Relaxed crystal structures

Rb2CuNbTe4 (Fddd), relaxed in r2SCAN+rVV10:
{"group": "Fddd", "origin": 1, "cell": {"a": 6.028, "b": 14.65, "c": 26.064}, "sites": [["Nb", "8a", 0, 0, 0], ["Cu", "8b", 0, 0, 0.5], ["Rb", "16g", 0, 0, 0.3181], ["Te", "32h", 0.2536, 0.1022, 0.0582]]}

Rb2CuNbTe4 (C2), relaxed in r2SCAN+rVV10:
{"group": "C2", "cell": {"a": 7.933, "b": 13.004, "c": 6.063, "beta": 112.97}, "sites": [["Nb", "2a", 0, 0, 0], ["Cu", "2b", 0, -0.0043, 0.5], ["Rb", "2b", 0, 0.3639, 0.5], ["Rb", "2a", 0, 0.6385, 0], ["Te", "4c", 0.2032, 0.1149, 0.3605], ["Te", "4c", 0.2071, 0.8828, 0.8571]]}
